Relaxed point defects in SbZrInHf2Rb3CsO12 (P3m1)

Each is one defect in a periodic cell, named by the atoms that it adds and removes. Nearby atoms may have rearranged, and its site needn't be the most stable one. Unless it was free, the lattice is the bulk crystal's, which may come from another functional.

Sb in place of one In atom (Cs3Hf6In2O36Rb9Sb4Zr3, charge +2), loosely relaxed in r2SCAN:
63
Lattice="0 0 10.162 8.8284 5.0971 0 0 10.1941 0" pbc="T T T"
O 0.002 1.631 1.173
O 1.532 4.282 1.173
O 4.366 4.28 1.163
O 2.947 6.738 1.164
O 1.421 9.372 1.163
O 4.465 9.376 1.165
O 7.3 9.379 1.172
O 5.885 11.835 1.164
O 7.41 14.469 1.165
Rb 0.001 6.805 1.272
Rb 5.88 6.793 1.273
Rb 2.951 11.889 1.273
Zr 0.002 3.398 2.096
Zr 5.886 3.398 2.205
Zr 2.943 8.495 2.206
Rb 2.963 5.108 3.453
Rb 0.002 10.171 3.451
Rb 5.867 10.206 3.451
O 1.329 2.629 3.821
O 4.458 2.578 3.759
O 0.003 4.932 3.821
O 5.893 5.048 3.758
O 1.519 7.668 3.758
O 4.374 7.674 3.758
O 7.5 7.73 3.82
O 2.941 10.144 3.759
O 7.313 12.764 3.759
Hf 0.003 6.801 4.822
Hf 5.883 6.794 4.822
Hf 2.951 11.891 4.823
Sb 0.004 3.399 5.239
In 5.888 3.399 5.35
In 2.946 8.496 5.35
O 1.484 2.547 6.292
O 0.001 5.108 6.295
O 7.35 7.638 6.291
O 4.179 2.48 6.377
O 5.948 5.334 6.377
O 1.296 7.474 6.375
O 4.653 7.581 6.378
O 2.881 10.433 6.378
O 7.534 12.571 6.377
Rb 2.967 5.11 6.706
Rb 0.001 10.166 6.707
Rb 5.862 10.208 6.708
Hf 0.001 6.809 7.988
Hf 5.874 6.789 7.988
Hf 2.956 11.885 7.99
Cs 0.002 3.397 8.813
Cs 2.942 8.495 8.808
Cs 5.886 13.59 8.808
O 1.424 0.827 9
O 2.939 3.451 8.999
O 1.516 5.915 8.999
O 4.393 5.934 8.997
O 7.405 5.923 9
O 0 8.52 8.997
O 5.89 8.547 9
O 4.437 11.03 8.998
O 7.314 11.013 9
Sb 2.952 5.102 10.153
Sb 0.001 10.184 10.154
Sb 5.878 10.199 10.155

Sb in place of one In atom (Cs3Hf6In2O36Rb9Sb4Zr3, charge +1, atomic moments summing to 0.9 μB), loosely relaxed in r2SCAN:
63
Lattice="0 0 10.162 8.8284 5.0971 0 0 10.1941 0" pbc="T T T"
O 0.002 1.638 1.169
O 1.525 4.278 1.168
O 4.364 4.277 1.165
O 7.411 4.278 1.167
O 2.944 6.737 1.165
O 1.421 9.375 1.165
O 4.468 9.375 1.166
O 7.306 9.375 1.168
O 5.887 11.834 1.165
Rb 0.001 6.802 1.265
Rb 5.882 6.794 1.265
Rb 2.949 11.891 1.265
Zr 0.002 3.399 2.147
Zr 2.944 8.496 2.213
Zr 5.887 13.592 2.213
Rb 2.952 5.102 3.449
Rb 0.002 10.187 3.449
Rb 5.88 10.2 3.448
O 1.393 2.595 3.767
O 0.002 5.005 3.767
O 5.886 5.039 3.751
O 1.524 7.679 3.753
O 4.365 7.673 3.75
O 7.439 7.693 3.769
O 2.948 10.136 3.751
O 4.47 12.771 3.753
O 7.311 12.775 3.75
Hf 0.001 6.807 4.82
Hf 5.877 6.791 4.82
Hf 2.954 11.887 4.82
Sb 0.001 3.398 5.3
In 2.944 8.495 5.347
In 5.887 13.592 5.347
O 1.597 2.474 6.348
O 7.233 7.572 6.348
O 8.827 10.338 6.349
O 4.223 2.46 6.376
O 5.908 5.305 6.377
O 1.3 7.523 6.377
O 4.607 7.56 6.377
O 2.922 10.403 6.375
O 7.529 12.618 6.375
Rb 2.959 5.105 6.707
Rb 0.003 10.177 6.709
Rb 5.873 10.203 6.708
Hf 0.001 6.811 7.969
Hf 5.873 6.787 7.968
Hf 2.957 11.885 7.969
Cs 0.001 3.398 8.823
Cs 2.944 8.497 8.815
Cs 5.887 13.591 8.815
O 1.431 0.827 8.998
O 2.942 3.446 8.996
O 1.514 5.921 8.996
O 4.379 5.925 8.999
O 7.399 5.923 8.998
O 0 8.536 8.999
O 5.887 8.542 8.998
O 4.451 11.022 8.999
O 7.317 11.019 8.998
Sb 2.945 5.097 10.154
Sb 0.001 10.193 10.154
Sb 5.886 10.195 10.154

In in place of one O atom (Cs3Hf6In4O35Rb9Sb3Zr3, charge +1), loosely relaxed in r2SCAN:
63
Lattice="0 0 10.162 8.8284 5.0971 0 0 10.1941 0" pbc="T T T"
Sb 2.899 5.083 -0.001
Sb 0.026 10.198 0.019
In 6.695 8.712 0.92
O 1.456 4.238 1.139
O 5.842 12.078 1.133
O 0.084 1.593 1.226
O 4.255 4.182 1.195
O 2.857 6.656 1.214
Rb 0.005 6.8 1.239
O 1.449 9.362 1.168
Rb 3.002 11.811 1.243
O 7.434 14.473 1.192
Rb 5.606 6.341 1.395
O 4.558 9.05 1.399
Zr 5.91 3.448 2.311
Zr 2.918 8.423 2.26
Zr 0.262 3.23 2.379
Rb 2.942 5.066 3.494
Rb 0.039 10.115 3.486
Rb 5.865 10.248 3.486
O 1.537 2.485 3.738
O 0.006 4.97 3.716
O 7.314 12.719 3.68
O 5.901 5.024 3.803
O 1.531 7.619 3.754
O 4.359 7.588 3.838
O 7.49 7.605 3.831
O 2.996 10.087 3.782
O 4.523 12.738 3.759
Hf 0.015 6.788 4.775
Hf 3.016 11.851 4.835
Hf 5.91 6.79 4.892
In 3.003 8.505 5.372
In 8.77 8.537 5.393
In 5.901 13.587 5.371
O 1.607 2.515 6.31
O 0.04 5.344 6.337
O 1.363 7.609 6.338
O 7.61 12.748 6.286
O 4.225 2.504 6.358
O 5.9 5.276 6.379
O 4.611 7.57 6.446
O 7.194 7.555 6.433
O 2.928 10.419 6.393
Rb 0 0.055 6.708
Rb 2.969 5.158 6.705
Rb 5.888 10.169 6.671
Hf 2.794 1.809 7.87
Hf 0.144 6.942 7.866
Hf 5.888 6.758 7.982
Cs 0.01 3.481 8.731
O 7.329 11.31 8.714
Cs 5.879 3.579 8.762
O 4.374 11.237 8.817
Cs 3.049 8.569 8.905
O 1.416 0.883 9.004
O 2.889 3.497 8.961
O 4.341 5.928 9.046
O 1.507 5.965 8.998
O 5.977 8.395 9.019
O 0.053 8.608 8.979
O 7.424 5.954 9.076
Sb 5.872 10.763 9.868

In in place of one O atom (Cs3Hf6In4O35Rb9Sb3Zr3, charge +3), loosely relaxed in r2SCAN:
63
Lattice="0 0 10.162 8.8284 5.0971 0 0 10.1941 0" pbc="T T T"
Sb 0.007 0.005 0.034
In 7.314 8.088 0.355
O 1.47 4.266 1.127
O 4.492 9.355 1.117
O 0.009 1.672 1.222
O 4.301 4.187 1.187
O 7.397 4.304 1.19
O 2.878 6.721 1.19
O 1.419 9.395 1.187
O 5.914 11.806 1.168
Rb 2.966 11.87 1.231
Rb 8.823 11.884 1.25
Rb 5.522 6.468 1.543
Zr 2.915 8.499 2.241
Zr 5.902 13.539 2.265
Zr 0.327 3.36 2.487
Rb 5.948 10.131 3.379
Rb 2.995 5.113 3.494
Rb 0.011 10.162 3.494
O 1.584 2.532 3.703
O 0.062 5.013 3.724
O 1.555 7.68 3.747
O 3.007 10.103 3.744
O 7.328 12.747 3.718
O 5.898 5.009 3.812
O 4.396 7.669 3.762
O 7.491 7.672 3.763
O 4.55 12.721 3.757
Hf 0.015 6.833 4.821
Hf 5.908 6.8 4.84
Hf 3.045 11.844 4.838
In 2.946 8.503 5.35
In 8.774 8.519 5.387
In 5.897 13.596 5.37
O 1.632 2.468 6.28
O 8.814 10.43 6.326
O 4.247 2.468 6.385
O 5.897 5.302 6.426
O 4.562 7.547 6.383
O 1.285 7.594 6.375
O 7.167 7.564 6.388
O 2.943 10.394 6.387
O 7.533 12.692 6.369
Rb 5.876 10.23 6.639
Rb 2.942 5.133 6.688
Rb 8.81 5.143 6.731
Hf 2.902 1.728 7.896
Hf 5.779 6.782 7.88
Hf 8.819 11.979 7.924
Cs 0.251 3.542 8.453
Cs 5.878 3.468 8.837
Cs 2.904 8.523 8.825
O 5.869 8.584 8.919
O 4.397 11.093 8.938
O 1.378 0.884 9.011
O 2.944 3.474 8.966
O 1.491 5.969 8.989
O 4.356 5.953 9.035
O 7.297 11.025 8.985
O 8.776 13.709 8.994
O 7.359 6.229 9.238
Sb 5.748 10.33 10.05
Sb 2.914 5.1 10.149

In in place of one O atom (Cs3Hf6In4O35Rb9Sb3Zr3, charge +5), loosely relaxed in r2SCAN:
63
Lattice="0 0 10.162 8.8284 5.0971 0 0 10.1941 0" pbc="T T T"
Sb 2.972 5.127 0.033
Sb 0.043 10.115 0.013
Sb 5.897 10.191 0.032
O 0.064 1.634 1.064
O 4.392 4.288 1.144
O 2.99 6.755 1.137
O 1.503 9.372 1.112
O 7.434 14.449 1.101
O 1.556 4.302 1.189
Rb 5.94 6.785 1.238
O 4.468 9.378 1.191
O 7.312 9.372 1.188
O 5.88 11.828 1.174
Rb 0.001 6.813 1.264
Rb 2.975 11.901 1.312
Zr 2.989 8.399 2.138
Zr 0.007 3.394 2.164
Zr 5.917 13.588 2.179
Rb 0.048 0.046 3.266
Rb 2.986 5.083 3.418
Rb 5.872 10.179 3.466
O 5.944 5.006 3.711
O 4.404 7.59 3.687
O 7.458 7.646 3.736
O 1.53 7.669 3.692
O 8.811 10.12 3.65
O 7.346 12.792 3.749
O 4.509 2.614 3.764
O 1.444 2.651 3.779
O 2.964 10.112 4.437
Hf 0.006 6.705 4.74
Hf 5.957 6.71 4.743
Hf 2.982 1.833 4.778
In 3.011 8.144 5.23
In 8.82 8.573 5.195
In 5.942 13.553 5.325
Rb 0.137 9.553 6.116
O 1.401 7.367 6.335
O 4.687 7.541 6.35
O 1.651 2.103 6.444
O 0.051 5.198 6.359
O 5.971 5.261 6.352
O 7.348 7.498 6.388
O 4.197 12.469 6.415
O 7.534 12.505 6.354
Rb 2.951 5.035 6.705
Rb 5.942 10.155 6.708
In 8.809 6.666 7.561
Hf 0.012 6.766 7.933
Hf 5.75 6.806 7.95
Hf 3.121 1.847 8.111
Cs 2.954 8.518 8.748
Cs 5.96 13.61 8.803
O 7.459 5.922 8.928
O 0.05 8.591 8.871
O 1.438 11.023 8.874
O 2.94 3.493 9.033
O 4.367 5.916 8.992
O 1.561 5.972 9.025
O 5.91 8.528 9
O 4.47 10.999 9.03
O 7.315 11.063 9.021
Cs 0.009 3.752 9.106

In in place of one O atom (Cs3Hf6In4O35Rb9Sb3Zr3, charge -1), loosely relaxed in r2SCAN:
63
Lattice="0 0 10.162 8.8284 5.0971 0 0 10.1941 0" pbc="T T T"
Sb 2.954 5.077 0
Sb 0.024 10.174 0.023
Sb 5.965 10.142 0.082
O 4.388 4.243 1.134
O 1.575 4.238 1.182
O 2.962 6.671 1.176
O 4.523 9.347 1.204
O 7.369 9.374 1.236
Rb 2.904 11.823 1.155
O 5.946 11.819 1.182
O 7.427 14.472 1.18
Rb 0.039 6.783 1.3
Rb 5.92 6.78 1.274
O 8.761 6.815 1.423
O 1.457 9.232 1.351
Zr 2.997 8.429 2.225
Zr 5.927 13.598 2.17
Zr 0.089 3.392 2.321
Rb 5.904 10.197 3.444
Rb 2.961 5.05 3.46
Rb 0.055 10.223 3.51
O 4.621 12.771 3.607
O 1.642 2.49 3.697
O 5.897 5.037 3.719
O 4.327 7.618 3.746
O 7.256 7.703 3.726
O 3.027 10.065 3.652
O 7.382 12.834 3.733
O 1.56 7.632 3.811
O 8.771 10.196 3.769
Hf 3.226 11.814 4.614
Hf 5.762 6.776 4.845
Hf 0.003 6.844 4.871
In 2.894 8.509 5.333
In 8.296 8.698 5.285
In 5.999 13.656 5.269
O 3.176 10.42 6.228
O 4.501 12.601 6.234
In 1.326 2.418 6.442
O 5.794 5.282 6.359
O 4.35 7.464 6.373
O 1.265 7.601 6.427
O 6.812 7.672 6.396
O 8.763 10.458 6.397
O 7.5 12.648 6.385
Rb 2.927 5.207 6.695
Rb 5.909 10.199 6.779
Rb 8.606 15.106 6.797
Hf 3.434 11.978 7.899
Hf 0.003 6.723 7.987
Hf 5.753 6.841 7.966
O 1.624 1.186 8.205
Cs 2.849 8.595 8.847
Cs 5.964 13.632 8.837
O 7.193 5.953 8.915
O 3.036 3.468 8.952
O 1.505 5.852 9.014
O 4.281 5.948 9.005
O 7.336 10.945 9.034
O 8.759 13.474 9.012
Cs 8.787 8.418 9.051
O 5.854 8.542 9.056
O 4.571 10.96 9.107

In in place of one O atom (Cs3Hf6In4O35Rb9Sb3Zr3, charge -3), loosely relaxed in r2SCAN:
63
Lattice="0 0 10.162 8.8284 5.0971 0 0 10.1941 0" pbc="T T T"
Sb 0.047 10.186 0.045
Sb 2.985 5.123 0.064
Sb 5.939 10.203 0.079
Rb 2.924 11.87 1.033
O 1.573 4.256 1.183
O 4.432 4.315 1.205
O 2.95 6.715 1.23
O 4.48 9.416 1.18
O 7.319 9.388 1.242
O 5.962 11.86 1.213
O 7.452 14.493 1.197
Rb 0.052 6.781 1.316
Rb 5.917 6.823 1.281
O 8.763 6.802 1.335
O 1.451 9.268 1.336
Zr 0.02 3.415 2.293
Zr 2.998 8.456 2.303
Zr 6.004 13.642 2.317
O 4.498 12.775 3.444
Rb 2.966 5.098 3.521
Rb 8.82 5.094 3.483
Rb 5.917 10.19 3.528
O 1.5 2.563 3.557
O 3.023 10.137 3.575
O 4.412 7.649 3.658
O 0.027 5.011 3.791
O 5.928 5.044 3.787
O 7.386 7.716 3.801
O 7.377 12.77 3.753
O 1.573 7.649 3.853
Hf 3.095 11.935 4.422
Hf 0.004 6.723 4.896
Hf 5.788 6.845 4.863
In 8.822 8.317 5.417
In 5.612 3.277 5.515
In 2.682 8.788 5.487
O 2.628 2.913 6.074
O 3.851 10.95 6.092
In 1.24 0.984 6.33
O 4.363 7.792 6.306
O 0.121 5.087 6.398
O 5.532 5.491 6.41
O 6.974 7.586 6.423
O 7.51 12.271 6.411
O 1.205 7.472 6.47
Rb 2.897 5.398 6.758
Rb 6.123 10.042 6.79
Rb 7.936 14.755 6.839
Hf 3.555 12.218 7.737
Hf 0.023 6.629 7.989
Hf 5.739 6.91 7.961
O 1.954 1.133 8.248
Cs 0.085 3.254 8.896
O 7.147 6.004 8.935
Cs 2.866 8.655 8.885
O 3.113 3.567 8.981
O 4.655 11.1 9.001
O 8.764 13.395 8.999
Cs 5.98 3.463 9.075
O 1.534 5.868 9.087
O 4.295 6.044 9.076
O 5.852 8.593 9.085
O 7.385 10.906 9.096

In in place of one O atom (Cs3Hf6In4O35Rb9Sb3Zr3, charge +2, atomic moments summing to 0.9 μB), loosely relaxed in r2SCAN:
63
Lattice="0 0 10.162 8.8284 5.0971 0 0 10.1941 0" pbc="T T T"
Sb 0.019 0.014 0.047
Sb 2.907 5.108 -0.001
In 7.29 8.102 0.351
O 1.46 4.267 1.131
O 4.277 4.225 1.206
O 7.391 4.332 1.201
O 2.85 6.715 1.202
O 4.391 9.349 1.18
O 1.397 9.365 1.194
O 5.847 11.944 1.198
Rb 8.793 11.886 1.244
O 0.094 1.62 1.251
Rb 2.97 11.876 1.259
Rb 5.49 6.51 1.561
Zr 2.898 8.507 2.246
Zr 5.89 3.411 2.285
Zr 0.295 3.342 2.457
Rb 5.926 10.153 3.368
Rb 2.96 5.12 3.507
Rb 0.005 10.16 3.511
O 1.549 2.534 3.74
O 0.026 5.015 3.698
O 7.31 12.76 3.728
O 5.881 5.036 3.82
O 1.528 7.671 3.752
O 4.378 7.675 3.798
O 7.473 7.668 3.769
O 2.976 10.113 3.778
O 4.523 12.752 3.786
Hf 0.011 6.832 4.813
Hf 5.908 6.806 4.859
Hf 3.031 11.856 4.861
In 2.956 8.507 5.36
In 8.787 8.516 5.368
In 5.898 13.591 5.378
O 1.642 2.476 6.308
O 0.022 5.332 6.305
O 4.258 2.469 6.408
O 5.914 5.284 6.418
O 4.575 7.536 6.405
O 7.193 7.547 6.386
O 1.31 7.605 6.363
O 2.962 10.398 6.411
O 7.556 12.71 6.358
Rb 0.001 0.053 6.74
Rb 2.957 5.133 6.7
Rb 5.897 10.217 6.665
Hf 2.917 1.73 7.922
Hf 5.8 6.761 7.902
Hf 0.015 6.909 7.922
Cs 0.242 3.556 8.453
Cs 5.89 3.481 8.847
Cs 2.942 8.53 8.845
O 5.908 8.509 8.895
O 7.332 11.116 8.895
O 1.402 0.885 9.019
O 2.945 3.48 8.983
O 4.359 5.947 9.05
O 1.508 5.977 8.991
O 4.411 11.104 8.961
O 8.797 13.728 8.997
O 7.391 6.199 9.234
Sb 5.785 10.394 10.106

In in place of one O atom (Cs3Hf6In4O35Rb9Sb3Zr3, charge +4, atomic moments summing to 0.7 μB), loosely relaxed in r2SCAN:
63
Lattice="0 0 10.162 8.8284 5.0971 0 0 10.1941 0" pbc="T T T"
Sb 0.023 10.156 0.017
In 7.324 7.9 0.253
O 1.443 4.274 1.112
O 4.606 9.329 1.135
O 4.296 4.194 1.19
O 7.407 4.314 1.184
O 2.875 6.732 1.192
O 8.8 6.789 1.204
O 1.439 9.414 1.193
O 5.922 11.808 1.183
Rb 2.958 11.881 1.232
Rb 0.001 6.804 1.258
Rb 5.497 6.479 1.568
Zr 2.908 8.492 2.272
Zr 5.902 13.557 2.277
Zr 0.317 3.391 2.499
Rb 5.939 10.159 3.415
Rb 2.99 5.116 3.495
Rb 0.009 10.177 3.491
O 1.572 2.546 3.688
O 0.055 5.029 3.721
O 1.56 7.696 3.748
O 7.474 7.696 3.733
O 3.01 10.111 3.735
O 7.329 12.767 3.726
O 5.901 5.018 3.812
O 4.386 7.674 3.773
O 4.546 12.736 3.752
Hf 0.009 6.842 4.825
Hf 5.907 6.812 4.824
Hf 3.041 11.852 4.83
In 2.941 8.515 5.364
In 8.762 8.525 5.391
In 5.893 13.588 5.373
O 1.623 2.473 6.27
O 8.81 10.431 6.327
O 4.239 2.465 6.381
O 5.881 5.298 6.423
O 1.281 7.592 6.382
O 4.567 7.568 6.4
O 7.161 7.561 6.377
O 2.934 10.401 6.381
O 7.523 12.676 6.382
Rb 2.941 5.134 6.678
Rb 8.806 5.134 6.722
Rb 5.879 10.226 6.665
Hf 5.763 6.739 7.842
Hf 2.88 1.741 7.88
Hf 0.007 6.874 7.918
Cs 0.271 3.57 8.442
Cs 5.88 3.456 8.839
Cs 2.925 8.522 8.836
O 4.375 11.093 8.923
O 1.369 0.882 9.013
O 2.944 3.477 8.964
O 1.502 5.974 8.983
O 4.364 5.954 9.036
O 5.941 8.588 9.012
O 8.793 13.682 8.991
O 7.313 10.977 9.059
O 7.367 6.156 9.177
Sb 5.714 10.38 10.048
Sb 2.913 5.102 10.15

In in place of one O atom (Cs3Hf6In4O35Rb9Sb3Zr3, charge -2, atomic moments summing to 0.7 μB), loosely relaxed in r2SCAN:
63
Lattice="0 0 10.162 8.8284 5.0971 0 0 10.1941 0" pbc="T T T"
Sb 0.028 10.192 0.037
Sb 2.992 5.131 0.057
Sb 5.951 10.207 0.063
Rb 2.913 11.87 1.046
O 1.58 4.265 1.18
O 4.427 4.317 1.196
O 7.441 4.295 1.203
O 2.97 6.721 1.229
O 4.489 9.421 1.183
O 7.324 9.395 1.226
O 5.965 11.859 1.196
Rb 0.049 6.794 1.31
Rb 5.918 6.827 1.295
O 8.769 6.814 1.343
O 1.461 9.27 1.344
Zr 0.019 3.431 2.262
Zr 2.995 8.465 2.262
Zr 5.976 13.639 2.294
O 4.46 12.747 3.42
Rb 2.964 5.101 3.511
Rb 8.813 5.089 3.483
Rb 5.915 10.199 3.497
O 1.469 2.592 3.618
O 2.972 10.118 3.638
O -0.001 5.033 3.783
O 5.902 5.035 3.789
O 1.566 7.644 3.827
O 4.37 7.679 3.755
O 7.38 7.716 3.797
O 7.339 12.783 3.785
Hf 3.066 11.94 4.447
Hf 0.009 6.754 4.879
Hf 5.819 6.821 4.872
In 8.816 8.408 5.349
In 2.843 8.661 5.377
In 5.635 13.434 5.478
O 2.581 2.881 6.117
O 3.609 10.772 6.148
In 1.23 1.013 6.383
O 0.181 5.133 6.384
O 5.567 5.454 6.41
O 1.253 7.582 6.435
O 7.067 7.556 6.419
O 4.462 7.771 6.367
O 7.535 12.275 6.418
Rb 2.92 5.396 6.752
Rb 6.088 10.06 6.753
Rb 7.939 14.743 6.836
Hf 3.524 12.207 7.788
Hf 0.037 6.647 7.988
Hf 5.764 6.901 7.972
O 1.916 1.145 8.312
Cs 0.079 3.283 8.888
Cs 2.871 8.657 8.863
O 3.113 3.567 8.979
O 7.169 5.993 8.959
O 4.654 11.088 8.993
O 8.765 13.4 9.003
Cs 5.972 3.452 9.059
O 1.552 5.881 9.079
O 4.314 6.042 9.073
O 5.866 8.594 9.075
O 7.393 10.911 9.067

In in place of one O atom (Cs3Hf6In4O35Rb9Sb3Zr3, charge -4, atomic moments summing to 0.8 μB), loosely relaxed in r2SCAN:
63
Lattice="0 0 10.162 8.8284 5.0971 0 0 10.1941 0" pbc="T T T"
Sb 0.056 10.192 0.049
Sb 2.977 5.12 0.06
Sb 5.927 10.196 0.076
Rb 2.919 11.87 1.017
O 1.56 4.263 1.173
O 4.436 4.326 1.184
O 2.951 6.716 1.229
O 4.475 9.401 1.175
O 7.311 9.386 1.24
O 5.969 11.861 1.194
O 7.461 14.5 1.186
Rb 0.045 6.774 1.331
Rb 5.905 6.831 1.3
O 8.747 6.805 1.342
O 1.441 9.248 1.338
Zr 0.014 3.411 2.322
Zr 2.979 8.46 2.345
Zr 6.004 13.657 2.316
O 4.499 12.788 3.365
O 1.536 2.589 3.507
Rb 2.961 5.101 3.51
O 3.027 10.202 3.492
Rb 5.907 10.194 3.516
Rb 8.823 15.278 3.469
O 4.409 7.643 3.698
O 5.92 5.047 3.776
O 1.529 7.614 3.824
O 7.358 7.716 3.799
O 8.827 10.142 3.791
O 7.347 12.789 3.776
Hf 3.128 11.961 4.402
Hf 5.806 6.827 4.895
Hf 8.817 11.841 4.916
In 8.825 8.373 5.439
In 5.632 3.269 5.543
In 2.737 8.763 5.53
O 2.633 2.948 6.057
O 3.905 10.986 6.059
In 1.254 1.019 6.199
O 0.079 5.162 6.424
O 5.612 5.406 6.43
O 4.456 7.686 6.367
O 7.459 12.335 6.438
O 1.168 7.471 6.49
O 7.011 7.545 6.451
Rb 2.901 5.406 6.748
Rb 6.126 10.017 6.782
Rb 8.005 14.757 6.935
Hf 3.523 12.203 7.696
Hf 0.009 6.637 8.003
Hf 5.753 6.886 7.97
O 1.914 1.105 8.182
Cs 0.089 3.247 8.908
Cs 2.863 8.648 8.905
O 3.098 3.558 8.97
O 7.159 5.983 8.991
O 4.635 11.087 8.984
Cs 5.966 3.449 9.068
O 1.529 5.868 9.079
O 4.287 6.034 9.066
O 5.851 8.578 9.083
O 7.371 10.89 9.089
O 8.758 13.393 9.055

In in place of one Cs atom (Cs2Hf6In4O36Rb9Sb3Zr3, charge +2), loosely relaxed in r2SCAN:
63
Lattice="0 0 10.162 8.8284 5.0971 0 0 10.1941 0" pbc="T T T"
O 1.355 4.184 0.951
O 4.314 4.25 1.143
O 7.396 4.324 1.118
O 2.896 6.708 1.143
O 8.794 6.824 1.086
O 4.496 9.344 1.121
O 7.355 9.3 1.097
Rb 0.002 6.806 1.242
O 1.436 9.405 1.153
O 5.922 11.835 1.152
Rb 2.951 11.892 1.243
Rb 5.809 6.753 1.292
Zr 5.876 3.406 2.213
Zr 2.942 8.484 2.213
Zr 0.054 3.43 2.443
Rb 0.007 0.007 3.426
Rb 2.957 5.106 3.419
Rb 5.895 10.198 3.429
O 1.446 2.596 3.73
O 5.885 5.045 3.739
O 0.027 5.051 3.73
O 1.536 7.694 3.719
O 4.37 7.672 3.739
O 2.969 10.134 3.718
O 4.489 12.773 3.717
O 7.319 12.797 3.718
O 7.434 7.688 3.755
Hf 0.008 6.832 4.815
Hf 5.894 6.8 4.796
Hf 2.978 11.882 4.815
In 2.944 8.51 5.326
In 5.901 13.583 5.326
In 0.004 3.398 5.478
O 4.258 12.649 6.35
O 1.649 2.445 6.356
O 0.004 5.3 6.355
O 5.911 5.286 6.378
O 7.186 7.549 6.367
O 1.313 7.554 6.352
O 4.591 7.567 6.379
O 2.951 10.389 6.36
O 7.53 12.647 6.363
Rb 2.933 5.088 6.656
Rb 0.02 10.199 6.683
Rb 5.902 10.205 6.687
Hf 5.835 6.765 7.843
Hf 2.922 1.738 7.91
Hf 0.028 6.756 7.909
Cs 2.963 8.511 8.799
Cs 5.913 13.597 8.799
O 2.918 3.457 8.94
O 1.516 5.897 8.937
O 1.382 0.957 9.01
O 4.393 5.929 8.981
O 7.534 6.185 8.999
O 6.168 8.524 9.006
O 0.01 8.563 8.966
O 7.419 10.887 9.014
O 4.483 11.018 8.965
In 8.3 8.204 9.621
Sb 2.909 5.077 10.102
Sb 0.031 10.172 10.142
Sb 5.88 10.231 10.145

In in place of one Cs atom (Cs2Hf6In4O36Rb9Sb3Zr3, charge +1, atomic moments summing to 0.7 μB), loosely relaxed in r2SCAN:
63
Lattice="0 0 10.162 8.8284 5.0971 0 0 10.1941 0" pbc="T T T"
O 8.817 6.835 1.042
O 7.385 9.314 1.043
O 1.494 4.26 1.142
O 7.41 4.314 1.139
O 4.499 9.357 1.139
O 4.357 4.269 1.154
O 2.933 6.736 1.155
Rb 0.009 6.806 1.246
O 1.434 9.405 1.155
O 5.92 11.83 1.156
Rb 2.957 11.896 1.246
Rb 5.857 6.78 1.274
Zr 5.888 3.403 2.215
Zr 2.949 8.495 2.215
Zr 0.06 3.432 2.35
Rb 0.009 0.017 3.421
Rb 2.964 5.109 3.449
Rb 5.905 10.193 3.422
O 1.429 2.582 3.735
O 0.008 5.042 3.736
O 5.896 5.042 3.736
O 1.533 7.693 3.728
O 4.373 7.681 3.737
O 7.429 7.686 3.745
O 2.965 10.138 3.724
O 4.487 12.771 3.727
O 7.32 12.79 3.724
Hf 0.008 6.817 4.819
Hf 5.893 6.799 4.801
Hf 2.966 11.887 4.819
In 2.943 8.504 5.331
In 5.894 13.586 5.331
In 8.825 8.492 5.443
O 1.645 2.447 6.356
O 4.248 2.461 6.359
O 0.002 5.297 6.356
O 5.892 5.284 6.37
O 1.314 7.544 6.359
O 7.179 7.542 6.365
O 4.58 7.555 6.37
O 2.945 10.389 6.359
O 7.527 12.645 6.36
Rb 2.921 5.083 6.698
Rb 0.008 10.19 6.683
Rb 5.888 10.201 6.683
Hf 2.904 1.738 7.924
Hf 0.016 6.742 7.924
Hf 5.849 6.773 7.873
Cs 2.955 8.501 8.801
Cs 5.897 13.597 8.801
O 1.399 0.878 8.984
O 2.91 3.446 8.991
O 1.498 5.894 8.991
O 4.381 5.926 8.988
O 7.47 6.073 8.988
O 0.001 8.541 8.975
O 6.053 8.528 8.989
O 4.457 11.021 8.974
O 7.348 10.963 8.984
In 8.414 8.259 9.379
Sb 2.926 5.087 10.138
Sb 0.019 10.176 10.131
Sb 5.88 10.219 10.132

In in place of one Rb atom (Cs3Hf6In4O36Rb8Sb3Zr3, charge +2), loosely relaxed in r2SCAN:
63
Lattice="0 0 10.162 8.8284 5.0971 0 0 10.1941 0" pbc="T T T"
Sb 2.944 5.098 0.009
Sb 0 0 0.075
O 4.48 9.357 1.145
O 7.317 9.397 1.142
O 5.864 11.833 1.143
O 1.519 4.277 1.152
O 4.368 4.274 1.151
O 2.946 6.744 1.151
Rb 5.897 6.799 1.249
O 8.8 6.75 1.164
O 1.446 9.396 1.166
O 7.414 14.441 1.168
Rb 2.938 11.886 1.251
Rb 8.825 11.902 1.253
Zr 2.983 8.48 2.22
Zr 8.825 8.537 2.219
Zr 5.853 13.57 2.22
Rb 2.943 5.1 3.448
Rb 5.887 10.194 3.451
Rb 0.002 0.002 3.568
O 1.385 2.543 3.705
O 5.938 5.029 3.706
O 1.512 7.726 3.709
O 4.416 2.65 3.763
O 0.087 5.052 3.763
O 4.332 7.599 3.758
O 7.371 7.783 3.806
O 3.058 10.118 3.809
O 7.235 12.684 3.807
Hf 2.874 1.711 4.776
Hf 5.911 6.737 4.777
Hf 0.044 6.854 4.778
In 0.012 3.399 5.333
In 5.886 3.413 5.334
In 2.935 8.489 5.335
O 7.609 6.926 6.341
O 2.187 10.338 6.344
O 7.859 13.352 6.338
O 1.729 2.666 6.359
O 5.655 5.266 6.358
O 1.439 7.367 6.364
O 4.803 7.707 6.354
O 8.575 10.512 6.353
O 4.267 12.37 6.352
Rb 2.941 5.101 6.694
Rb 5.886 10.195 6.702
In 8.826 15.288 7.168
Hf 2.912 1.76 7.925
Hf 5.849 6.742 7.921
Hf 0.071 6.79 7.929
Cs 2.984 8.5 8.82
Cs 8.804 8.526 8.816
Cs 5.87 13.559 8.816
O 1.303 0.818 8.87
O 7.465 5.813 8.87
O 0.058 8.649 8.88
O 2.932 3.441 8.994
O 1.512 5.933 8.995
O 4.384 5.918 8.993
O 5.925 8.51 8.958
O 4.405 11.004 8.96
O 7.324 11.072 8.96
Sb 5.886 10.194 10.128
